Relaxed structures from a DFT study of these cases:
- a 2-atom Cu cluster on bare monoclinic ZrO2(-111)
- a single Cu adatom on bare monoclinic ZrO2(-111)
- a 3-atom Cu cluster on bare monoclinic ZrO2(-111)
- a 4-atom Cu cluster on bare monoclinic ZrO2(-111)
- a 5-atom Cu cluster on bare monoclinic ZrO2(-111)
- a 6-atom Cu cluster on bare monoclinic ZrO2(-111)

They can include metastable forms and reference structures, such as a clean host or a free molecule. Learned potentials proposed many of the starting structures, and made any amorphous part.

A slab (Cu3O72Zr36, net moment 1 μB), relaxed in r2SCAN+rVV10 with the first 36 atoms held:
111
Lattice="11.9703 0 0 -4.9808 11.1149 0 0 0 27.3" pbc="T T F"
O 8.003 3.232 2
O 2.352 6.937 2
O -3.298 10.642 2
O 10.682 0.442 2.446
O 5.032 4.147 2.446
O -0.619 7.852 2.446
O 4.436 0.532 2.537
O -1.214 4.237 2.537
O 5.106 7.942 2.537
O 8.232 0.659 2.926
Zr 9.528 2.347 2.899
O 2.582 4.364 2.926
Zr 3.877 6.052 2.899
O -3.069 8.069 2.926
Zr -1.773 9.757 2.899
O 1.8 2.027 3.142
O 8.12 5.732 3.142
O 2.47 9.437 3.142
Zr 3.832 2.599 3.155
Zr -1.819 6.304 3.155
Zr 4.501 10.009 3.155
Zr 6.307 0.128 3.431
Zr 0.589 0.353 3.428
Zr 0.657 3.833 3.431
Zr 6.909 4.058 3.428
Zr 6.976 7.538 3.431
Zr 1.258 7.762 3.428
O 5.876 2.143 3.948
O 0.226 5.848 3.948
O 6.546 9.553 3.948
O -0.562 2.257 4.149
O 5.758 5.962 4.149
O 0.108 9.667 4.149
O 8.593 3.098 4.498
O 2.943 6.803 4.498
O -2.708 10.508 4.498
O 3.778 2.97 5.138
O -1.868 6.687 5.131
O 4.449 10.377 5.136
O 6.697 0.216 5.509
O 1.046 3.917 5.51
O 7.365 7.63 5.513
O 0.245 0.311 5.734
O 6.562 4.014 5.741
O 0.913 7.72 5.738
Zr 5.542 2.074 6.045
Zr 6.213 9.479 6.047
Zr -0.107 5.778 6.062
O 4.247 0.474 6.17
O -1.404 4.174 6.156
O 4.918 7.886 6.191
Zr -0.277 2.301 6.284
Zr 6.044 6.008 6.304
Zr 0.391 9.704 6.295
Zr 8.621 3.623 6.512
Zr 2.964 7.304 6.511
Zr -2.68 11.033 6.511
O 9.746 1.73 6.624
O 4.097 5.431 6.618
Zr 8.454 0.141 6.746
O -1.544 9.138 6.653
Zr 2.795 3.843 6.761
Zr -2.843 7.53 6.755
O 1.774 1.901 7.077
O 8.097 5.607 7.069
O 2.46 9.303 7.072
O 7.297 1.987 7.291
O 1.66 5.686 7.283
O -3.998 9.405 7.291
O 4.557 2.923 7.67
O -1.145 6.569 7.661
O 5.233 10.352 7.661
O -0.236 2.886 8.298
O 6.086 6.543 8.322
O 0.477 10.339 8.299
O 8.914 3.648 8.643
O 3.313 7.374 8.667
O -2.366 11.079 8.651
O 8.122 0.065 8.852
O 2.463 3.787 8.87
O -3.179 7.494 8.87
O 0.833 7.632 9.222
Zr 2.155 9.23 9.3
Zr 1.44 1.888 9.375
Zr 7.69 2.075 9.367
Zr 7.76 5.565 9.372
Zr 2.105 5.81 9.408
Zr -3.619 9.506 9.36
O 0.231 0.209 9.594
Zr 4.537 3.308 9.644
O 6.563 3.873 9.635
Zr 5.195 10.75 9.634
Zr -1.15 7.079 9.657
Zr -1.208 3.563 9.897
O 6.452 8.992 9.928
Zr -0.534 11.002 9.868
O 5.798 1.522 9.96
O 0.159 5.274 10.004
Zr 5.156 7.291 9.958
O 4.036 5.306 10.178
O 9.57 1.694 10.261
O -2.318 5.459 10.325
O -1.74 9.128 10.254
O 4.001 9.228 10.336
O 3.319 1.758 10.35
O 0.329 2.683 10.806
O 6.699 6.39 10.818
O 0.958 9.968 10.844
Cu 0.53 6.086 11.77
Cu 0.844 8.356 11.83
Cu 2.701 6.953 11.983

A slab (Cu3O72Zr36, net moment 1 μB), relaxed in r2SCAN+rVV10 with the first 36 atoms held:
111
Lattice="11.9703 0 0 -4.9808 11.1149 0 0 0 27.3" pbc="T T F"
O 8.003 3.232 2
O 2.352 6.937 2
O -3.298 10.642 2
O 10.682 0.442 2.446
O 5.032 4.147 2.446
O -0.619 7.852 2.446
O 4.436 0.532 2.537
O -1.214 4.237 2.537
O 5.106 7.942 2.537
O 8.232 0.659 2.926
Zr 9.528 2.347 2.899
O 2.582 4.364 2.926
Zr 3.877 6.052 2.899
O -3.069 8.069 2.926
Zr -1.773 9.757 2.899
O 1.8 2.027 3.142
O 8.12 5.732 3.142
O 2.47 9.437 3.142
Zr 3.832 2.599 3.155
Zr -1.819 6.304 3.155
Zr 4.501 10.009 3.155
Zr 6.307 0.128 3.431
Zr 0.589 0.353 3.428
Zr 0.657 3.833 3.431
Zr 6.909 4.058 3.428
Zr 6.976 7.538 3.431
Zr 1.258 7.762 3.428
O 5.876 2.143 3.948
O 0.226 5.848 3.948
O 6.546 9.553 3.948
O -0.562 2.257 4.149
O 5.758 5.962 4.149
O 0.108 9.667 4.149
O 8.593 3.098 4.498
O 2.943 6.803 4.498
O -2.708 10.508 4.498
O 3.773 2.966 5.144
O -1.876 6.673 5.123
O 4.449 10.37 5.137
O 6.695 0.216 5.511
O 1.047 3.902 5.514
O 7.357 7.631 5.507
O 0.253 0.312 5.734
O 6.56 4.01 5.737
O 0.909 7.718 5.739
Zr 5.533 2.078 6.05
Zr 6.207 9.476 6.049
Zr -0.093 5.771 6.057
O 4.249 0.471 6.183
O -1.393 4.17 6.207
O 4.916 7.886 6.212
Zr -0.277 2.293 6.291
Zr 6.045 6.005 6.295
Zr 0.392 9.703 6.29
Zr 8.616 3.614 6.509
Zr 2.956 7.283 6.526
Zr -2.677 11.022 6.507
O 9.734 1.727 6.587
O 4.104 5.429 6.612
O -1.551 9.143 6.631
Zr 8.454 0.143 6.745
Zr -2.856 7.537 6.737
Zr 2.795 3.859 6.784
O 1.784 1.894 7.104
O 8.096 5.6 7.062
O 2.461 9.294 7.061
O 7.294 1.984 7.298
O 1.657 5.681 7.279
O -3.998 9.405 7.294
O -1.153 6.616 7.615
O 4.561 2.931 7.684
O 5.252 10.377 7.663
O -0.27 2.739 8.332
O 6.094 6.55 8.309
O 0.47 10.301 8.31
O 8.919 3.635 8.644
O 3.267 7.358 8.689
O -2.366 11.065 8.659
O 8.125 0.052 8.846
O 2.463 3.778 8.883
O -3.178 7.474 8.854
Zr 1.48 1.833 9.341
O 0.809 7.617 9.327
Zr 2.174 9.218 9.278
Zr 7.682 2.055 9.378
Zr 7.745 5.556 9.376
Zr -3.603 9.484 9.374
Zr 2.038 5.796 9.527
O 6.561 3.859 9.631
Zr -1.154 7.005 9.589
Zr 5.211 10.737 9.642
O 0.262 0.2 9.696
Zr 4.527 3.312 9.665
O 0.04 5.234 9.7
Zr -1.243 3.575 9.865
Zr 5.144 7.267 9.924
O 6.46 8.975 9.893
Zr -0.506 10.946 9.904
O 5.798 1.502 9.977
O 4.084 5.336 10.161
O 9.561 1.678 10.274
O -1.73 9.091 10.263
O 4.022 9.209 10.322
O 3.321 1.729 10.354
O -2.353 5.439 10.353
O 6.69 6.388 10.811
O 0.366 2.727 10.857
O 0.998 9.915 10.856
Cu 1.283 4.132 11.715
Cu 1.423 8.245 11.731
Cu 2.249 6.161 12.227

A slab (Cu3O72Zr36, net moment 1 μB), relaxed in r2SCAN+rVV10 with the first 36 atoms held:
111
Lattice="11.9703 0 0 -4.9808 11.1149 0 0 0 27.3" pbc="T T F"
O 8.003 3.232 2
O 2.352 6.937 2
O -3.298 10.642 2
O 10.682 0.442 2.446
O 5.032 4.147 2.446
O -0.619 7.852 2.446
O 4.436 0.532 2.537
O -1.214 4.237 2.537
O 5.106 7.942 2.537
O 8.232 0.659 2.926
Zr 9.528 2.347 2.899
O 2.582 4.364 2.926
Zr 3.877 6.052 2.899
O -3.069 8.069 2.926
Zr -1.773 9.757 2.899
O 1.8 2.027 3.142
O 8.12 5.732 3.142
O 2.47 9.437 3.142
Zr 3.832 2.599 3.155
Zr -1.819 6.304 3.155
Zr 4.501 10.009 3.155
Zr 6.307 0.128 3.431
Zr 0.589 0.353 3.428
Zr 0.657 3.833 3.431
Zr 6.909 4.058 3.428
Zr 6.976 7.538 3.431
Zr 1.258 7.762 3.428
O 5.876 2.143 3.948
O 0.226 5.848 3.948
O 6.546 9.553 3.948
O -0.562 2.257 4.149
O 5.758 5.962 4.149
O 0.108 9.667 4.149
O 8.593 3.098 4.498
O 2.943 6.803 4.498
O -2.708 10.508 4.498
O 3.779 2.961 5.137
O -1.882 6.673 5.143
O 4.445 10.364 5.133
O 6.693 0.218 5.505
O 1.042 3.915 5.514
O 7.367 7.612 5.515
O 0.242 0.302 5.74
O 6.569 4.016 5.738
O 0.911 7.716 5.738
Zr 5.535 2.065 6.049
Zr -0.126 5.782 6.058
Zr 6.23 9.472 6.055
O 4.243 0.476 6.196
O -1.399 4.173 6.196
O 4.926 7.882 6.224
Zr -0.275 2.288 6.286
Zr 6.04 5.998 6.288
Zr 0.398 9.707 6.283
Zr 8.62 3.611 6.506
Zr 2.964 7.314 6.509
Zr -2.692 11 6.532
O 9.735 1.732 6.597
O 4.083 5.426 6.593
O -1.542 9.136 6.631
Zr 8.453 0.131 6.742
Zr 2.796 3.833 6.749
Zr -2.84 7.551 6.794
O 1.786 1.883 7.071
O 8.093 5.607 7.105
O 2.458 9.301 7.065
O 7.294 1.984 7.292
O 1.643 5.688 7.294
O -3.996 9.379 7.294
O 5.232 10.377 7.644
O 4.57 2.95 7.672
O -1.104 6.619 7.679
O -0.251 2.774 8.314
O 6.045 6.443 8.329
O 0.472 10.303 8.28
O 8.895 3.655 8.636
O 3.258 7.337 8.651
O -2.418 11.057 8.693
O 2.455 3.759 8.849
O 8.136 0.069 8.854
O -3.153 7.461 8.921
Zr 7.759 5.523 9.331
Zr 1.449 1.824 9.366
Zr 7.697 2.08 9.365
Zr 2.015 5.762 9.37
Zr 2.101 9.282 9.37
Zr -3.619 9.482 9.493
Zr 4.511 3.338 9.649
O 0.902 7.591 9.614
Zr 5.181 10.7 9.625
O 0.202 0.154 9.674
O 6.549 3.912 9.67
Zr -1.087 7.007 9.715
O 6.367 8.907 9.711
O 5.792 1.596 9.911
Zr -1.178 3.491 9.931
O 0.104 5.241 9.905
Zr 5.06 7.273 9.867
Zr -0.478 11.036 9.874
O -1.516 9.133 10.152
O 9.563 1.683 10.269
O 3.334 1.785 10.341
O 3.885 5.372 10.271
O 9.581 5.301 10.433
O 3.97 9.159 10.359
O 0.368 2.649 10.81
O 1.045 10.128 10.788
O 6.605 6.39 10.861
Cu 7.622 7.681 11.813
Cu -2.339 8.722 11.881
Cu -2.341 6.422 12.084

A slab (Cu3O72Zr36, net moment 1 μB), relaxed in r2SCAN+rVV10 with the first 36 atoms held:
111
Lattice="11.9703 0 0 -4.9808 11.1149 0 0 0 27.3" pbc="T T F"
O 8.003 3.232 2
O 2.352 6.937 2
O -3.298 10.642 2
O 10.682 0.442 2.446
O 5.032 4.147 2.446
O -0.619 7.852 2.446
O 4.436 0.532 2.537
O -1.214 4.237 2.537
O 5.106 7.942 2.537
O 8.232 0.659 2.926
Zr 9.528 2.347 2.899
O 2.582 4.364 2.926
Zr 3.877 6.052 2.899
O -3.069 8.069 2.926
Zr -1.773 9.757 2.899
O 1.8 2.027 3.142
O 8.12 5.732 3.142
O 2.47 9.437 3.142
Zr 3.832 2.599 3.155
Zr -1.819 6.304 3.155
Zr 4.501 10.009 3.155
Zr 6.307 0.128 3.431
Zr 0.589 0.353 3.428
Zr 0.657 3.833 3.431
Zr 6.909 4.058 3.428
Zr 6.976 7.538 3.431
Zr 1.258 7.762 3.428
O 5.876 2.143 3.948
O 0.226 5.848 3.948
O 6.546 9.553 3.948
O -0.562 2.257 4.149
O 5.758 5.962 4.149
O 0.108 9.667 4.149
O 8.593 3.098 4.498
O 2.943 6.803 4.498
O -2.708 10.508 4.498
O 3.776 2.953 5.139
O -1.877 6.668 5.145
O 4.441 10.362 5.133
O 6.69 0.215 5.506
O 1.043 3.915 5.514
O 7.364 7.61 5.514
O 0.242 0.305 5.737
O 6.569 4.013 5.738
O 0.912 7.712 5.736
Zr 5.535 2.063 6.05
Zr -0.116 5.778 6.053
Zr 6.223 9.476 6.054
O 4.246 0.474 6.214
O -1.397 4.177 6.207
O 4.928 7.88 6.23
Zr -0.277 2.286 6.29
Zr 6.041 5.994 6.292
Zr 0.398 9.703 6.285
Zr 8.62 3.606 6.505
Zr 2.966 7.311 6.51
Zr -2.693 11.002 6.533
O 9.733 1.731 6.592
O 4.082 5.424 6.588
O -1.547 9.135 6.622
Zr 8.449 0.128 6.747
Zr 2.798 3.829 6.756
Zr -2.847 7.557 6.78
O 1.782 1.882 7.078
O 8.103 5.602 7.1
O 2.454 9.297 7.066
O 7.294 1.979 7.294
O 1.646 5.685 7.297
O -4.002 9.385 7.285
O 5.229 10.386 7.641
O 4.574 2.955 7.673
O -1.082 6.644 7.678
O -0.26 2.77 8.318
O 6.042 6.425 8.331
O 0.45 10.254 8.293
O 8.891 3.642 8.64
O 3.261 7.336 8.652
O -2.418 11.039 8.697
O 8.126 0.056 8.857
O 2.461 3.753 8.855
O -3.167 7.474 8.89
Zr 7.78 5.514 9.33
Zr 1.437 1.824 9.379
Zr 7.694 2.072 9.372
Zr 2.029 5.76 9.376
Zr 2.091 9.261 9.382
Zr -3.639 9.472 9.478
Zr 5.169 10.696 9.627
O 0.199 0.149 9.696
Zr 4.513 3.327 9.652
O 6.559 3.897 9.696
Zr -1.116 6.958 9.682
O 0.909 7.567 9.66
O 6.352 8.905 9.682
O 5.778 1.575 9.889
Zr -1.187 3.512 9.924
O 0.115 5.221 9.887
Zr 5.076 7.269 9.871
Zr -0.484 11.022 9.879
O -1.548 9.103 10.189
O 9.554 1.678 10.272
O 3.326 1.777 10.348
O -2.346 5.392 10.327
O 3.899 5.367 10.276
O 3.967 9.153 10.367
O 0.351 2.648 10.812
O 1.035 10.124 10.797
O 6.642 6.396 10.852
Cu 7.778 7.406 11.934
Cu -2.33 8.702 11.864
Cu -2.478 7.138 13.488

A slab (Cu3O72Zr36, net moment 1 μB), relaxed in PBEsol with the first 36 atoms held:
111
Lattice="11.9703 0 0 -4.9808 11.1149 0 0 0 27.3" pbc="T T F"
O 8.003 3.232 2
O 2.352 6.937 2
O -3.298 10.642 2
O 10.682 0.442 2.446
O 5.032 4.147 2.446
O -0.619 7.852 2.446
O 4.436 0.532 2.537
O -1.214 4.237 2.537
O 5.106 7.942 2.537
O 8.232 0.659 2.926
Zr 9.528 2.347 2.899
O 2.582 4.364 2.926
Zr 3.877 6.052 2.899
O -3.069 8.069 2.926
Zr -1.773 9.757 2.899
O 1.8 2.027 3.142
O 8.12 5.732 3.142
O 2.47 9.437 3.142
Zr 3.832 2.599 3.155
Zr -1.819 6.304 3.155
Zr 4.501 10.009 3.155
Zr 6.307 0.128 3.431
Zr 0.589 0.353 3.428
Zr 0.657 3.833 3.431
Zr 6.909 4.058 3.428
Zr 6.976 7.538 3.431
Zr 1.258 7.762 3.428
O 5.876 2.143 3.948
O 0.226 5.848 3.948
O 6.546 9.553 3.948
O -0.562 2.257 4.149
O 5.758 5.962 4.149
O 0.108 9.667 4.149
O 8.593 3.098 4.498
O 2.943 6.803 4.498
O -2.708 10.508 4.498
O 3.774 2.959 5.132
O -1.872 6.677 5.126
O 4.445 10.366 5.131
O 6.691 0.213 5.503
O 1.041 3.915 5.503
O 7.36 7.627 5.506
O 0.245 0.307 5.724
O 6.563 4.011 5.73
O 0.914 7.717 5.725
Zr 5.536 2.065 6.031
Zr -0.113 5.77 6.048
Zr 6.207 9.471 6.032
O 4.244 0.47 6.172
O -1.407 4.17 6.157
O 4.915 7.881 6.189
Zr -0.277 2.299 6.271
Zr 6.044 6.006 6.29
Zr 0.391 9.701 6.283
Zr 8.613 3.617 6.505
Zr 2.957 7.299 6.503
Zr -2.688 11.028 6.502
O 9.743 1.726 6.608
O 4.094 5.428 6.598
O -1.548 9.137 6.63
Zr 8.452 0.141 6.739
Zr -2.842 7.532 6.747
Zr 2.793 3.845 6.753
O 1.767 1.899 7.066
O 8.093 5.604 7.058
O 2.452 9.299 7.063
O 7.297 1.981 7.276
O 1.659 5.681 7.266
O -3.998 9.401 7.274
O 4.557 2.932 7.647
O -1.142 6.582 7.641
O 5.23 10.356 7.638
O -0.242 2.877 8.281
O 6.078 6.527 8.305
O 0.469 10.32 8.285
O 8.902 3.641 8.631
O 3.308 7.365 8.649
O -2.375 11.073 8.636
O 8.115 0.055 8.834
O -3.188 7.485 8.85
O 2.46 3.78 8.851
O 0.832 7.614 9.217
Zr 1.433 1.877 9.349
Zr 7.686 2.067 9.345
Zr 7.752 5.552 9.348
Zr 2.149 9.215 9.284
Zr -3.621 9.5 9.336
Zr 2.107 5.803 9.387
O 0.227 0.198 9.575
Zr 4.531 3.299 9.617
O 6.558 3.861 9.628
Zr -1.159 7.071 9.635
Zr 5.191 10.742 9.605
Zr -0.54 10.994 9.841
O 5.789 1.514 9.927
Zr -1.213 3.55 9.873
Zr 5.156 7.289 9.929
O 6.45 8.986 9.905
O 0.156 5.255 9.986
O 9.564 1.681 10.229
O 4.029 5.3 10.16
O -1.746 9.117 10.221
O 3.317 1.752 10.315
O -2.32 5.451 10.288
O 4.004 9.216 10.301
O 0.316 2.66 10.776
O 6.69 6.381 10.79
O 0.951 9.973 10.822
Cu 0.535 6.099 11.718
Cu 0.863 8.362 11.782
Cu 2.718 6.95 11.911

A slab (Cu3O72Zr36, net moment 1 μB), relaxed in rev-vdW-DF2 with the first 36 atoms held:
111
Lattice="11.9703 0 0 -4.9808 11.1149 0 0 0 27.3" pbc="T T F"
O 8.003 3.232 2
O 2.352 6.937 2
O -3.298 10.642 2
O 10.682 0.442 2.446
O 5.032 4.147 2.446
O -0.619 7.852 2.446
O 4.436 0.532 2.537
O -1.214 4.237 2.537
O 5.106 7.942 2.537
O 8.232 0.659 2.926
Zr 9.528 2.347 2.899
O 2.582 4.364 2.926
Zr 3.877 6.052 2.899
O -3.069 8.069 2.926
Zr -1.773 9.757 2.899
O 1.8 2.027 3.142
O 8.12 5.732 3.142
O 2.47 9.437 3.142
Zr 3.832 2.599 3.155
Zr -1.819 6.304 3.155
Zr 4.501 10.009 3.155
Zr 6.307 0.128 3.431
Zr 0.589 0.353 3.428
Zr 0.657 3.833 3.431
Zr 6.909 4.058 3.428
Zr 6.976 7.538 3.431
Zr 1.258 7.762 3.428
O 5.876 2.143 3.948
O 0.226 5.848 3.948
O 6.546 9.553 3.948
O -0.562 2.257 4.149
O 5.758 5.962 4.149
O 0.108 9.667 4.149
O 8.593 3.098 4.498
O 2.943 6.803 4.498
O -2.708 10.508 4.498
O 3.773 2.969 5.147
O -1.872 6.686 5.141
O 4.443 10.373 5.146
O 6.699 0.216 5.518
O 1.049 3.919 5.518
O 7.367 7.631 5.52
O 0.241 0.307 5.746
O 6.559 4.011 5.753
O 0.91 7.716 5.75
Zr 5.538 2.071 6.053
Zr -0.111 5.775 6.072
Zr 6.209 9.476 6.054
O 4.242 0.471 6.182
O -1.409 4.17 6.169
O 4.913 7.882 6.205
Zr -0.275 2.302 6.296
Zr 6.046 6.01 6.317
Zr 0.393 9.706 6.308
Zr 8.613 3.614 6.527
Zr 2.956 7.295 6.527
Zr -2.688 11.025 6.525
O 9.745 1.724 6.635
O 4.096 5.426 6.632
O -1.546 9.134 6.662
Zr 8.452 0.134 6.768
Zr 2.792 3.838 6.783
Zr -2.843 7.525 6.777
O 1.77 1.898 7.094
O 8.094 5.603 7.086
O 2.454 9.298 7.093
O 7.289 1.978 7.315
O 1.653 5.68 7.309
O -4.005 9.398 7.315
O 4.558 2.916 7.693
O -1.141 6.566 7.685
O 5.233 10.342 7.685
O -0.245 2.876 8.325
O 6.078 6.534 8.348
O 0.464 10.326 8.326
O 8.912 3.643 8.665
O 3.31 7.368 8.694
O -2.366 11.075 8.672
O 8.117 0.056 8.88
O 2.457 3.779 8.9
O -3.184 7.485 8.898
O 0.829 7.621 9.275
Zr 2.147 9.221 9.335
Zr 1.434 1.88 9.406
Zr 7.685 2.068 9.398
Zr 7.753 5.557 9.403
Zr 2.099 5.804 9.445
Zr -3.622 9.5 9.39
O 0.224 0.202 9.623
Zr 4.529 3.297 9.675
O 6.555 3.866 9.668
Zr -1.158 7.066 9.695
Zr 5.188 10.74 9.666
Zr -1.216 3.552 9.933
Zr -0.542 10.992 9.906
O 5.793 1.513 9.996
O 0.154 5.261 10.038
Zr 5.15 7.284 9.994
O 6.45 8.983 9.973
O 4.029 5.298 10.222
O 9.56 1.685 10.305
O -1.75 9.12 10.297
O 3.311 1.747 10.395
O -2.327 5.447 10.37
O 3.995 9.215 10.38
O 0.324 2.667 10.846
O 6.693 6.376 10.86
O 0.959 9.966 10.885
Cu 0.511 6.074 11.843
Cu 0.856 8.365 11.923
Cu 2.731 6.92 12.036

A slab (Cu3O72Zr36, net moment 1 μB), relaxed in PBEsol with the first 36 atoms held:
111
Lattice="11.9703 0 0 -4.9808 11.1149 0 0 0 27.3" pbc="T T F"
O 8.003 3.232 2
O 2.352 6.937 2
O -3.298 10.642 2
O 10.682 0.442 2.446
O 5.032 4.147 2.446
O -0.619 7.852 2.446
O 4.436 0.532 2.537
O -1.214 4.237 2.537
O 5.106 7.942 2.537
O 8.232 0.659 2.926
Zr 9.528 2.347 2.899
O 2.582 4.364 2.926
Zr 3.877 6.052 2.899
O -3.069 8.069 2.926
Zr -1.773 9.757 2.899
O 1.8 2.027 3.142
O 8.12 5.732 3.142
O 2.47 9.437 3.142
Zr 3.832 2.599 3.155
Zr -1.819 6.304 3.155
Zr 4.501 10.009 3.155
Zr 6.307 0.128 3.431
Zr 0.589 0.353 3.428
Zr 0.657 3.833 3.431
Zr 6.909 4.058 3.428
Zr 6.976 7.538 3.431
Zr 1.258 7.762 3.428
O 5.876 2.143 3.948
O 0.226 5.848 3.948
O 6.546 9.553 3.948
O -0.562 2.257 4.149
O 5.758 5.962 4.149
O 0.108 9.667 4.149
O 8.593 3.098 4.498
O 2.943 6.803 4.498
O -2.708 10.508 4.498
O 3.773 2.949 5.132
O -1.881 6.659 5.138
O 4.439 10.355 5.128
O 6.685 0.214 5.499
O 1.036 3.914 5.507
O 7.359 7.61 5.507
O 0.241 0.3 5.727
O 6.57 4.012 5.728
O 0.912 7.712 5.724
Zr 5.529 2.057 6.035
Zr -0.124 5.772 6.039
Zr 6.219 9.467 6.04
O 4.242 0.472 6.206
O -1.401 4.174 6.207
O 4.923 7.877 6.218
Zr -0.275 2.285 6.276
Zr 6.042 5.996 6.281
Zr 0.398 9.703 6.272
Zr 8.612 3.603 6.5
Zr 2.959 7.309 6.501
Zr -2.701 10.997 6.525
O 9.731 1.729 6.576
O 4.082 5.425 6.581
O -1.551 9.136 6.6
Zr 8.449 0.131 6.74
Zr 2.796 3.833 6.746
Zr -2.845 7.56 6.774
O 1.777 1.88 7.064
O 8.094 5.6 7.092
O 2.446 9.297 7.056
O 7.292 1.976 7.275
O 1.646 5.684 7.277
O -4.004 9.379 7.275
O 4.568 2.957 7.649
O 5.228 10.386 7.625
O -1.084 6.652 7.657
O -0.263 2.759 8.3
O 6.043 6.442 8.313
O 0.449 10.258 8.274
O 8.881 3.638 8.625
O 3.248 7.336 8.637
O -2.43 11.037 8.682
O 8.118 0.054 8.836
O 2.452 3.748 8.832
O -3.162 7.468 8.873
Zr 7.691 2.071 9.346
Zr 7.773 5.512 9.312
Zr 2.024 5.759 9.35
Zr 1.431 1.814 9.353
Zr 2.081 9.253 9.354
Zr -3.643 9.468 9.46
Zr 4.504 3.324 9.621
Zr 5.163 10.69 9.603
O 0.196 0.14 9.683
O 6.549 3.894 9.655
Zr -1.123 6.945 9.661
O 0.9 7.561 9.651
O 6.351 8.904 9.691
Zr 5.068 7.27 9.845
O 5.775 1.579 9.876
Zr -1.188 3.502 9.896
O 0.111 5.215 9.861
Zr -0.482 11.023 9.855
O 9.552 1.671 10.239
O 3.89 5.361 10.235
O -1.561 9.118 10.176
O 3.324 1.773 10.31
O -2.345 5.378 10.296
O 3.96 9.152 10.327
O 0.347 2.645 10.784
O 6.608 6.367 10.83
O 1.031 10.124 10.767
Cu -2.323 8.612 11.82
Cu 7.785 7.325 11.894
Cu -2.487 7.066 13.468

A slab (Cu3O72Zr36, net moment 1 μB), relaxed in rev-vdW-DF2 with the first 36 atoms held:
111
Lattice="11.9703 0 0 -4.9808 11.1149 0 0 0 27.3" pbc="T T F"
O 8.003 3.232 2
O 2.352 6.937 2
O -3.298 10.642 2
O 10.682 0.442 2.446
O 5.032 4.147 2.446
O -0.619 7.852 2.446
O 4.436 0.532 2.537
O -1.214 4.237 2.537
O 5.106 7.942 2.537
O 8.232 0.659 2.926
Zr 9.528 2.347 2.899
O 2.582 4.364 2.926
Zr 3.877 6.052 2.899
O -3.069 8.069 2.926
Zr -1.773 9.757 2.899
O 1.8 2.027 3.142
O 8.12 5.732 3.142
O 2.47 9.437 3.142
Zr 3.832 2.599 3.155
Zr -1.819 6.304 3.155
Zr 4.501 10.009 3.155
Zr 6.307 0.128 3.431
Zr 0.589 0.353 3.428
Zr 0.657 3.833 3.431
Zr 6.909 4.058 3.428
Zr 6.976 7.538 3.431
Zr 1.258 7.762 3.428
O 5.876 2.143 3.948
O 0.226 5.848 3.948
O 6.546 9.553 3.948
O -0.562 2.257 4.149
O 5.758 5.962 4.149
O 0.108 9.667 4.149
O 8.593 3.098 4.498
O 2.943 6.803 4.498
O -2.708 10.508 4.498
O 3.77 2.952 5.149
O 4.436 10.359 5.143
O -1.883 6.665 5.154
O 6.692 0.216 5.514
O 1.043 3.916 5.522
O 7.365 7.611 5.522
O 0.238 0.301 5.748
O 0.908 7.71 5.748
O 6.566 4.01 5.75
Zr 5.532 2.061 6.058
Zr -0.121 5.776 6.061
Zr 6.22 9.473 6.062
O 4.241 0.471 6.226
O -1.403 4.174 6.223
O 4.923 7.877 6.242
Zr -0.275 2.288 6.303
Zr 6.042 5.997 6.306
Zr 0.399 9.705 6.298
Zr 8.611 3.597 6.521
Zr 2.958 7.303 6.524
Zr -2.701 10.994 6.547
O 9.731 1.726 6.601
O 4.08 5.419 6.599
O -1.549 9.13 6.629
Zr 8.448 0.121 6.769
Zr 2.795 3.824 6.778
Zr -2.848 7.551 6.802
O 1.777 1.878 7.097
O 8.098 5.598 7.118
O 2.45 9.294 7.084
O 7.286 1.97 7.317
O 1.638 5.678 7.32
O -4.009 9.378 7.309
O 4.574 2.947 7.697
O -1.083 6.638 7.703
O 5.233 10.381 7.668
O -0.271 2.755 8.348
O 0.442 10.25 8.321
O 6.033 6.418 8.357
O 8.888 3.635 8.662
O 3.259 7.333 8.674
O -2.422 11.035 8.72
O 8.12 0.047 8.886
O 2.454 3.743 8.883
O -3.171 7.463 8.923
Zr 1.43 1.815 9.413
Zr 7.689 2.066 9.402
Zr 7.773 5.507 9.361
Zr 2.024 5.755 9.406
Zr 2.084 9.252 9.414
Zr -3.642 9.464 9.512
O 0.195 0.138 9.745
Zr 4.504 3.316 9.685
O 6.55 3.889 9.73
Zr -1.126 6.947 9.716
O 0.899 7.561 9.698
O 6.35 8.893 9.723
Zr 5.162 10.683 9.663
O 5.773 1.565 9.93
O 0.111 5.211 9.926
Zr 5.069 7.257 9.912
Zr -0.492 11.01 9.919
Zr -1.195 3.501 9.964
O -1.568 9.096 10.245
O 9.544 1.67 10.316
O 3.886 5.359 10.319
O 3.318 1.764 10.394
O -2.355 5.379 10.375
O 3.959 9.142 10.413
O 1.03 10.109 10.841
O 0.351 2.644 10.857
O 6.635 6.379 10.896
Cu -2.339 8.679 11.947
Cu 7.762 7.357 12.041
Cu -2.44 7.073 13.59
